Relaxed structures: P6/mmm TiB2(10-12) on Im-3m Mo(110)

3 cells of TiB2(10-12) on 8 of Mo(110), with [10-1-1] along [001]; the film is strained by +2.4% and −1.9% in the plane and +0.1% along its normal. The learned potential PET-MAD placed the film on the substrate, for up to three pairs of terminations. DFT then relaxed up to 6 Å on each side of the interface, with the rest of the substrate held and the rest of the film rigid, and the same atoms of each slab alone.

The interface (48 B, 48 Mo and 24 Ti atoms), relaxed in r2SCAN+rVV10:
120
Lattice="3.6359 5.142 0 -7.2719 5.142 0 0 0 36" pbc="T T F"
Mo -1.819 1.288 6.557
Mo 0.908 1.288 6.557
Mo -5.455 3.859 6.557
Mo -2.728 3.859 6.557
Mo -0.001 3.859 6.557
Mo 2.726 3.859 6.557
Mo -3.637 6.43 6.557
Mo -0.91 6.43 6.557
Mo 0 0 8.677
Mo -3.636 2.571 8.677
Mo -0.909 2.571 8.677
Mo 1.818 2.571 8.677
Mo -4.545 5.142 8.677
Mo -1.818 5.142 8.677
Mo 0.909 5.142 8.677
Mo -2.727 7.713 8.677
Mo -1.818 1.286 10.903
Mo 0.909 1.286 10.903
Mo -5.454 3.857 10.903
Mo -2.727 3.857 10.903
Mo 0 3.857 10.903
Mo 2.727 3.857 10.903
Mo -3.636 6.428 10.903
Mo -0.909 6.428 10.903
Mo -0.008 0.006 13.122
Mo -3.631 2.583 13.122
Mo -0.918 2.578 13.128
Mo -4.543 5.125 13.137
Mo 0.915 5.144 13.135
Mo -1.818 5.157 13.117
Mo -5.449 7.712 13.114
Mo -2.74 7.711 13.11
Mo 0.874 1.254 15.305
Mo -1.767 1.354 15.341
Mo 0.027 3.863 15.331
Mo -3.641 6.405 15.338
Mo -0.904 6.472 15.306
Mo -1.853 9.003 15.329
Mo -2.71 3.873 15.362
Mo -4.548 8.986 15.352
Mo 1.67 2.386 17.425
Mo -3.631 2.697 17.446
Mo -1.662 5.138 17.461
Mo 1.034 5.332 17.461
Mo -2.811 7.643 17.531
Mo -3.648 10.226 17.646
Mo -4.635 5.136 17.688
Mo -1.179 2.62 18.634
B -0.043 4.615 19.188
B -2.464 6.25 19.193
B -4.631 8.329 19.165
B -4.09 6.684 19.444
B 0.878 3.184 19.506
B -1.659 4.829 19.652
Ti -0.224 6.769 19.984
Ti -2.585 8.558 20.045
Ti 2.186 5.158 20.092
B -4.914 5.352 20.312
B -2.497 3.571 20.447
B -0.008 1.902 20.454
B -1.685 2.141 20.92
B -4.125 3.864 20.863
B -6.539 5.574 20.88
Ti -0.325 4.064 21.375
Ti -2.765 5.799 21.396
Ti -5.162 7.549 21.366
B -1.352 7.775 21.827
B -3.77 9.498 21.843
B 1.062 6.056 21.852
B 1.839 4.575 22.305
B -0.593 6.288 22.285
B -3.009 8.002 22.283
Ti -0.413 1.383 22.742
Ti -2.846 3.096 22.736
Ti -5.261 4.814 22.714
B 0.963 3.336 23.213
B -1.465 5.047 23.203
B -3.89 6.763 23.199
B -0.693 3.568 23.663
B -3.119 5.279 23.66
B -5.54 6.995 23.655
Ti 0.685 5.519 24.12
Ti -1.74 7.23 24.115
Ti -4.159 8.943 24.12
B -1.564 2.334 24.582
B -3.987 4.048 24.582
B -6.411 5.762 24.582
B -0.792 0.854 25.028
B -3.216 2.568 25.028
B -5.64 4.282 25.028
Ti 0.585 2.804 25.493
Ti -1.839 4.518 25.493
Ti -4.263 6.232 25.493
B 1.968 4.758 25.956
B -0.456 6.472 25.956
B -2.88 8.186 25.956
B 0.311 4.987 26.398
B -2.113 6.701 26.398
B -4.537 8.415 26.398
Ti -1.94 1.803 26.829
Ti -4.364 3.517 26.829
Ti -6.788 5.231 26.829
B -0.563 3.751 27.341
B -2.987 5.465 27.341
B -5.411 7.179 27.341
B 0.202 2.261 27.786
B -2.222 3.975 27.786
B -4.646 5.689 27.786
Ti 1.609 4.253 28.234
Ti -0.815 5.967 28.234
Ti -3.239 7.681 28.234
B -0.691 0.999 28.803
B -3.115 2.713 28.803
B -5.539 4.427 28.803
B 1.301 6.386 29.062
B -1.123 8.1 29.062
B -3.547 9.814 29.062
Ti -0.968 3.179 29.516
Ti -3.392 4.894 29.516
Ti -5.816 6.607 29.516

The strained slab of P6/mmm TiB2(10-12) alone (48 B and 24 Ti atoms), relaxed in r2SCAN+rVV10:
72
Lattice="3.6359 5.142 0 -7.2719 5.142 0 0 0 24" pbc="T T F"
B 0.125 4.739 6.904
B -2.299 6.453 6.904
B -4.723 8.167 6.904
B 0.895 3.257 7.217
B -1.529 4.972 7.217
B -3.953 6.686 7.217
Ti 2.19 5.088 7.584
Ti -0.234 6.802 7.584
Ti -2.658 8.516 7.584
B -0.032 1.946 8.007
B -2.456 3.66 8.007
B -4.88 5.374 8.007
B -1.691 2.171 8.425
B -4.114 3.885 8.425
B -6.539 5.599 8.425
Ti -0.337 4.086 8.982
Ti -2.761 5.8 8.982
Ti -5.185 7.514 8.982
B 1.074 6.08 9.4
B -1.35 7.795 9.4
B -3.774 9.508 9.4
B 1.838 4.591 9.866
B -0.586 6.305 9.866
B -3.01 8.019 9.866
Ti -0.422 1.395 10.314
Ti -2.846 3.109 10.314
Ti -5.27 4.823 10.314
B 0.959 3.347 10.789
B -1.465 5.061 10.789
B -3.889 6.775 10.789
B -0.696 3.578 11.239
B -3.12 5.292 11.239
B -5.544 7.006 11.239
Ti 0.688 5.535 11.696
Ti -1.736 7.249 11.696
Ti -4.16 8.963 11.696
B -1.567 2.346 12.164
B -3.99 4.06 12.164
B -6.414 5.774 12.164
B -0.795 0.866 12.609
B -3.219 2.58 12.609
B -5.643 4.294 12.609
Ti 0.582 2.816 13.075
Ti -1.842 4.53 13.075
Ti -4.266 6.244 13.075
B 1.965 4.77 13.537
B -0.459 6.484 13.537
B -2.883 8.198 13.537
B 0.308 4.999 13.98
B -2.116 6.713 13.98
B -4.54 8.427 13.98
Ti -1.943 1.815 14.411
Ti -4.367 3.529 14.411
Ti -6.791 5.243 14.411
B -0.566 3.763 14.922
B -2.99 5.477 14.922
B -5.414 7.191 14.922
B 0.199 2.273 15.367
B -2.225 3.987 15.367
B -4.649 5.701 15.367
Ti 1.606 4.265 15.816
Ti -0.818 5.979 15.816
Ti -3.242 7.693 15.816
B -0.694 1.011 16.385
B -3.118 2.725 16.385
B -5.542 4.439 16.385
B 1.298 6.398 16.644
B -1.126 8.112 16.644
B -3.55 9.826 16.644
Ti -0.971 3.192 17.098
Ti -3.395 4.905 17.098
Ti -5.819 6.62 17.098

The interface (48 B, 48 Mo and 24 Ti atoms), relaxed in r2SCAN+rVV10:
120
Lattice="3.6359 5.142 0 -7.2719 5.142 0 0 0 36" pbc="T T F"
Mo -1.819 1.288 6.508
Mo 0.908 1.288 6.508
Mo -5.455 3.859 6.508
Mo -2.728 3.859 6.508
Mo -0.001 3.859 6.508
Mo 2.726 3.859 6.508
Mo -3.637 6.43 6.508
Mo -0.91 6.43 6.508
Mo 0 0 8.628
Mo -3.636 2.571 8.628
Mo -0.909 2.571 8.628
Mo 1.818 2.571 8.628
Mo -4.545 5.142 8.628
Mo -1.818 5.142 8.628
Mo 0.909 5.142 8.628
Mo -2.727 7.713 8.628
Mo -1.818 1.286 10.854
Mo 0.909 1.286 10.854
Mo -5.454 3.857 10.854
Mo -2.727 3.857 10.854
Mo 0 3.857 10.854
Mo 2.727 3.857 10.854
Mo -3.636 6.428 10.854
Mo -0.909 6.428 10.854
Mo -0.907 2.599 13.075
Mo 1.806 2.555 13.066
Mo -1.834 5.121 13.085
Mo 3.619 5.119 13.065
Mo -4.52 5.154 13.075
Mo 0.92 5.154 13.077
Mo -2.72 7.728 13.076
Mo -0.013 7.695 13.063
Mo 0.915 1.296 15.22
Mo -1.841 1.306 15.255
Mo -5.429 3.843 15.254
Mo 2.712 3.837 15.298
Mo -2.732 3.851 15.307
Mo 0.019 3.888 15.327
Mo -0.944 6.38 15.298
Mo -3.614 6.457 15.326
Mo 3.577 5.059 17.247
Mo -0.734 2.586 17.399
Mo -4.594 5.315 17.398
Mo -0.115 7.554 17.378
Mo 1.879 2.661 17.733
Mo -1.921 5.003 17.749
Mo 0.824 5.187 17.712
Mo -2.66 7.65 17.711
Ti 0.419 0.605 19.422
Ti -2.05 2.279 19.432
Ti -4.451 3.975 19.431
B -0.64 4.186 19.528
B -3.122 5.941 19.526
B 1.752 2.49 19.876
B 0.097 2.741 20.093
B -2.291 4.484 20.105
B -4.73 6.155 20.09
Ti -0.939 6.396 20.489
Ti 1.485 4.653 20.618
Ti -3.391 8.1 20.617
B -0.782 1.491 21.123
B -3.185 3.221 21.127
B -5.617 4.91 21.121
B 3.622 5.134 21.553
B 1.199 6.856 21.563
B -1.218 8.566 21.563
Ti 1.375 1.956 22.004
Ti -1.034 3.698 21.96
Ti -3.452 5.409 21.959
B 0.323 5.623 22.433
B -2.089 7.329 22.432
B 2.757 3.91 22.462
B 1.1 4.145 22.897
B -1.318 5.862 22.894
B -3.742 7.568 22.897
Ti -1.154 0.954 23.375
Ti -3.571 2.674 23.369
Ti -5.999 4.38 23.375
B 0.227 2.912 23.823
B -2.192 4.625 23.81
B -4.613 6.335 23.823
B 1.001 1.428 24.273
B -1.424 3.146 24.272
B -3.843 4.856 24.271
Ti 2.379 3.376 24.741
Ti -0.045 5.09 24.741
Ti -2.469 6.804 24.741
B 0.128 0.192 25.191
B -2.296 1.906 25.191
B -4.72 3.62 25.191
B 2.109 5.565 25.646
B -0.315 7.279 25.646
B -2.739 8.993 25.646
Ti -0.147 2.374 26.113
Ti -2.571 4.089 26.113
Ti -4.995 5.803 26.113
B 1.229 4.321 26.562
B -1.195 6.035 26.562
B -3.619 7.749 26.562
B 1.991 2.828 27.018
B -0.433 4.542 27.018
B -2.857 6.256 27.018
Ti 3.405 4.826 27.446
Ti 0.981 6.54 27.446
Ti -1.442 8.254 27.446
B 1.116 1.588 28.008
B -1.308 3.302 28.008
B -3.732 5.016 28.008
B -0.539 1.818 28.437
B -2.963 3.532 28.437
B -5.387 5.246 28.437
Ti 0.884 3.833 28.839
Ti -1.54 5.547 28.839
Ti -3.964 7.261 28.839
B 2.179 5.663 29.244
B -0.245 7.377 29.244
B -2.669 9.091 29.244
B 2.937 4.164 29.544
B 0.513 5.878 29.544
B -1.911 7.592 29.544

The strained slab of P6/mmm TiB2(10-12) alone (48 B and 24 Ti atoms), relaxed in r2SCAN+rVV10:
72
Lattice="3.6359 5.142 0 -7.2719 5.142 0 0 0 24" pbc="T T F"
Ti 0.411 0.602 6.911
Ti -2.012 2.316 6.911
Ti -4.436 4.03 6.911
B 1.744 2.486 7.348
B -0.68 4.2 7.348
B -3.104 5.914 7.348
B 0.114 2.752 7.624
B -2.31 4.466 7.624
B -4.734 6.18 7.624
Ti 1.455 4.649 8.173
Ti -0.969 6.363 8.173
Ti -3.393 8.077 8.173
B -0.79 1.474 8.613
B -3.214 3.188 8.613
B -5.638 4.902 8.613
B 3.611 5.127 9.059
B 1.187 6.841 9.059
B -1.237 8.555 9.059
Ti 1.354 1.935 9.567
Ti -1.07 3.649 9.567
Ti -3.494 5.363 9.567
B 2.735 3.889 9.994
B 0.311 5.603 9.994
B -2.113 7.317 9.994
B 1.084 4.124 10.455
B -1.34 5.838 10.455
B -3.764 7.552 10.455
Ti -1.169 0.937 10.905
Ti -3.593 2.651 10.905
Ti -6.017 4.365 10.905
B 0.214 2.895 11.383
B -2.21 4.609 11.383
B -4.633 6.322 11.383
B 0.984 1.412 11.828
B -1.44 3.126 11.828
B -3.864 4.84 11.828
Ti 2.364 3.364 12.296
Ti -0.06 5.078 12.296
Ti -2.484 6.792 12.296
B 0.113 0.179 12.745
B -2.311 1.893 12.745
B -4.735 3.607 12.745
B 2.094 5.552 13.201
B -0.33 7.266 13.201
B -2.754 8.98 13.201
Ti -0.162 2.362 13.667
Ti -2.586 4.076 13.667
Ti -5.01 5.79 13.667
B 1.214 4.308 14.117
B -1.21 6.022 14.117
B -3.634 7.736 14.117
B 1.976 2.815 14.573
B -0.448 4.529 14.573
B -2.872 6.243 14.573
Ti 3.39 4.813 15.001
Ti 0.967 6.527 15.001
Ti -1.457 8.241 15.001
B 1.101 1.576 15.563
B -1.323 3.289 15.563
B -3.747 5.004 15.563
B -0.554 1.805 15.992
B -2.978 3.519 15.992
B -5.402 5.233 15.992
Ti 0.869 3.82 16.394
Ti -1.555 5.534 16.394
Ti -3.979 7.248 16.394
B 2.164 5.65 16.799
B -0.26 7.364 16.799
B -2.684 9.078 16.799
B 2.922 4.151 17.099
B 0.498 5.865 17.099
B -1.925 7.579 17.099
